Relaxed structures from a DFT study of these cases:
- rutile TiO2 with 2 Sc for Ti and 2 interstitial H in 8 formula units; lowest arrangement found, stress-free
- anatase TiO2 with 2 Sc for Ti and 2 interstitial H in 8 formula units; lowest arrangement found, stress-free

They can include metastable forms, forms that only their symmetry keeps from distorting, and reference structures, such as a clean host or a free molecule. Many lattices were held, and may come from another functional. Learned potentials proposed many of the starting structures, and made any amorphous part.

A crystal, started in the rutile structure (ScTi3HO8), loosely relaxed in PBEsol with the lattice free:
{"group": "Ima2", "cell": {"a": 12.106, "b": 6.785, "c": 6.446}, "sites": [["H", "4b", 0.25, 0.2169, 0.917], ["O", "4b", 0.25, 0.2007, 0.7652], ["O", "4b", 0.25, 0.6904, 0.2493], ["O", "8c", 0.0005, 0.185, 0.7501], ["O", "8c", 0.1339, 0.502, 0.5484], ["O", "8c", 0.1342, 0.0006, 0.453], ["Sc", "4a", 0, 0, 0.2478], ["Ti", "4b", 0.25, 0.5365, 0.7405], ["Ti", "8c", 0.1186, 0.511, 0.242]]}

A crystal, started in the rutile structure (2 H, 16 O, 2 Sc and 6 Ti atoms), loosely relaxed in PBEsol with the lattice free:
26
Lattice="4.5989 4.8075 0.0006 4.4945 -4.7018 0.0047 -4.5502 -0.0502 -6.0427" pbc="T T T"
Ti -0.097 4.535 -5.971
O 0.955 -0.939 -4.675
O -1.044 0.81 -4.679
O 3.52 0.81 -4.664
Ti 2.192 2.283 -4.586
O 0.999 3.806 -4.644
Ti 2.239 -2.352 -4.448
Sc -0.026 -0.043 -3.106
O 1.343 1.533 -3.079
O 3.234 3.152 -3.062
O 1.273 -3.226 -3.026
O 3.163 -1.626 -3.039
Sc 4.501 0 -3.019
Ti 2.301 2.462 -1.638
O 3.492 -3.977 -1.453
Ti 2.255 -2.633 -1.513
O 5.496 -0.873 -1.447
O 1.149 -0.804 -1.448
H 1.945 -0.183 -1.409
O 3.388 0.778 -1.43
O 5.832 1.547 -0.051
O 3.263 3.158 -0.066
O 5.628 -3.168 -0.027
H 4.829 -2.566 -0.024
O 3.268 -1.627 -0.028
Ti 4.396 -0.061 -0.019

A crystal, started in the rutile structure (2 H, 16 O, 2 Sc and 6 Ti atoms), loosely relaxed in PBEsol with the lattice free:
26
Lattice="4.8099 4.6061 -0.0011 4.6985 -4.4959 -0.0095 -4.7474 -0.0605 -6.0341" pbc="T T T"
O 3.177 -1.29 -6.036
O -1.597 -1.147 -5.98
H -2.214 -0.355 -6.015
O -3.125 1.167 -6.002
O 1.595 1.311 -6.029
Ti 2.151 -2.278 -4.559
O 0.821 -1.002 -4.618
O 3.901 1.044 -4.635
O -0.71 1.171 -4.58
H -0.132 2.001 -4.592
O 0.841 3.435 -4.616
Ti 2.47 2.247 -4.428
O 1.52 -3.225 -3.037
O 3.116 -1.328 -3.023
Sc 0.01 -0.038 -2.963
Sc 4.717 -0.018 -3.044
O 1.618 1.332 -3
O 3.233 3.22 -3.001
Ti 2.361 -2.282 -1.623
Ti 2.45 2.21 -1.501
O 3.817 -3.505 -1.405
O 0.866 -1 -1.382
O 5.644 -0.962 -1.436
O 3.925 1.017 -1.411
Ti 5.01 0.116 -0.1
Ti 4.662 4.466 -0.008

A crystal, started in the rutile structure (2 H, 16 O, 2 Sc and 6 Ti atoms), loosely relaxed in PBEsol with the lattice free:
26
Lattice="4.7176 4.4994 -0.0122 4.8007 -4.5817 -0.0039 -4.7488 0.0465 -6.0273" pbc="T T T"
Ti -0.231 -0.041 -5.95
Sc 2.332 -2.241 -4.56
O 0.735 -0.932 -4.511
O 3.916 0.893 -4.532
O -0.856 0.961 -4.513
Sc 2.304 2.25 -4.483
O 0.723 3.586 -4.54
Ti 4.731 -0.001 -3.145
Ti 0.022 0.048 -3.023
O 1.487 -3.3 -2.924
O 3.22 -1.309 -2.914
O 1.479 1.239 -2.902
O 3.208 3.226 -2.925
Ti 2.322 -2.238 -1.612
O 3.968 -3.544 -1.506
H 4.926 -2.027 -1.542
O 5.492 -1.197 -1.516
O 0.825 -1.02 -1.472
O 3.917 0.923 -1.473
Ti 2.547 2.214 -1.524
O 3.182 -1.341 -0.078
O 7.905 -1.242 -0.115
H 6.952 0.174 -0.142
O 6.332 0.976 -0.111
O 1.489 1.244 -0.09
Ti 0.071 0.055 -0.048

A crystal, started in the rutile structure (ScTi3HO8), loosely relaxed in PBEsol with the lattice free:
{"group": "Pm", "cell": {"a": 4.53, "b": 6.044, "c": 4.792, "beta": 92.88}, "sites": [["H", "1b", 0.0832, 0.5, 0.5478], ["O", "1a", 0.3107, 0, 0.6707], ["O", "1a", 0.7133, 0, 0.3318], ["O", "1b", 0.2672, 0.5, 0.6718], ["O", "1b", 0.7323, 0.5, 0.3402], ["O", "2c", 0.2251, 0.2675, 0.1936], ["O", "2c", 0.7844, 0.2682, 0.8197], ["Sc", "1a", 0.0183, 0, 0.9957], ["Ti", "1b", 0.9828, 0.5, 0.0362], ["Ti", "2c", 0.5172, 0.2374, 0.5017]]}

A crystal, started in the rutile structure (2 H, 16 O, 2 Sc and 6 Ti atoms), relaxed in PBEsol with the lattice free:
26
Lattice="4.5775 4.7817 0.0061 4.554 -4.758 -0.0266 -4.5526 -0.0329 -6.0158" pbc="T T T"
Ti 0.003 -4.574 -6.037
O -1.298 -1.544 -6.013
O 1.233 1.58 -5.99
Ti -0.111 -0.092 -5.865
O 3.586 0.892 -4.65
Ti 2.146 2.4 -4.602
O 1.012 3.922 -4.635
Sc 2.263 -2.379 -4.503
O 0.919 -0.828 -4.471
O -0.956 0.783 -4.487
Ti -0.099 -0.159 -2.961
Sc 4.576 0.021 -3.041
O 1.324 1.537 -3.05
O 3.238 3.22 -3.008
O 1.322 -3.201 -2.891
O 3.276 -1.547 -2.898
Ti 2.243 -2.277 -1.591
Ti 2.309 2.162 -1.618
O 3.495 -3.977 -1.525
O 0.969 -0.811 -1.545
O 5.775 -0.77 -1.366
H 6.559 -0.143 -1.374
O 3.582 0.852 -1.4
O 5.832 -3.184 -0.149
H 4.296 2.586 -0.078
O 3.473 3.161 -0.083

A crystal, started in the rutile structure (2 H, 16 O, 2 Sc and 6 Ti atoms), relaxed in r2SCAN+rVV10 with the lattice free:
26
Lattice="4.581 4.7743 0.0054 4.5604 -4.7534 -0.0251 -4.558 -0.03 -6.0345" pbc="T T T"
Ti 0.009 -4.564 -6.056
O -1.298 -1.538 -6.033
O 1.252 1.564 -6.009
Ti -0.108 -0.08 -5.879
O 3.594 0.894 -4.665
O 1.013 3.912 -4.65
Ti 2.156 2.397 -4.621
Sc 2.263 -2.377 -4.512
O 0.919 -0.826 -4.487
O -0.955 0.785 -4.5
Sc 4.579 0.021 -3.051
O 1.328 1.529 -3.059
Ti -0.09 -0.154 -2.967
O 3.24 3.217 -3.015
O 1.328 -3.201 -2.895
O 3.281 -1.546 -2.906
Ti 2.257 -2.281 -1.594
Ti 2.309 2.156 -1.627
O 3.522 -3.958 -1.531
O 0.97 -0.814 -1.547
O 5.767 -0.785 -1.373
H 6.532 -0.164 -1.372
O 3.587 0.855 -1.402
O 5.845 -3.185 -0.146
H 4.266 2.604 -0.082
O 3.461 3.17 -0.085

A crystal, started in the rutile structure (2 H, 16 O, 2 Sc and 6 Ti atoms), relaxed in LDA with the lattice free:
26
Lattice="4.5045 4.7366 0.0046 4.4884 -4.7199 -0.0241 -4.484 -0.0269 -5.9661" pbc="T T T"
Ti 0.006 -4.552 -5.983
O -1.266 -1.543 -5.96
O 1.179 1.581 -5.943
Ti -0.092 -0.083 -5.832
O 3.498 0.87 -4.605
O 0.999 3.896 -4.603
Sc 2.231 -2.359 -4.464
O -0.959 0.769 -4.452
Ti 2.137 2.374 -4.549
O 0.924 -0.804 -4.43
Sc 4.506 0.015 -3.014
O 1.269 1.525 -3.021
O 3.185 3.184 -2.993
O 1.278 -3.158 -2.87
O 3.243 -1.553 -2.871
Ti -0.082 -0.124 -2.948
Ti 2.207 -2.262 -1.567
Ti 2.267 2.157 -1.597
O 3.403 -3.963 -1.506
O 0.961 -0.788 -1.523
O 5.707 -0.75 -1.353
H 6.511 -0.125 -1.375
O 3.508 0.827 -1.388
O 5.719 -3.143 -0.145
H 4.265 2.533 -0.076
O 3.431 3.112 -0.092
